Relaxed structures from a DFT study of the gas-phase protolysis Ru(C2H5)Cp(CO)2 + H2O2 → Ru(OOH)Cp(CO)2 + C2H6

They can include metastable forms and fragments. Learned potentials proposed many of the starting structures.

A free molecule (7 C, 6 H, 4 O and 1 Ru atoms, singlet), relaxed in ωB97X-D3(BJ):
18
pbc="F F F"
Ru 0.231 -0.485 -0.22
C -0.595 1.617 -0.055
H -0.036 2.441 -0.498
C -0.385 1.095 1.247
H 0.284 1.507 2
C -1.241 -0.058 1.398
H -1.34 -0.671 2.293
C -1.947 -0.239 0.182
H -2.679 -1.02 -0.022
C -1.537 0.797 -0.735
H -1.908 0.949 -1.747
C 0.059 -1.903 -1.445
O -0.097 -2.766 -2.177
C 1.464 -1.445 0.822
O 2.186 -2.022 1.494
O 1.711 0.264 -1.375
O 2.474 1.168 -0.557
H 3.355 0.77 -0.607
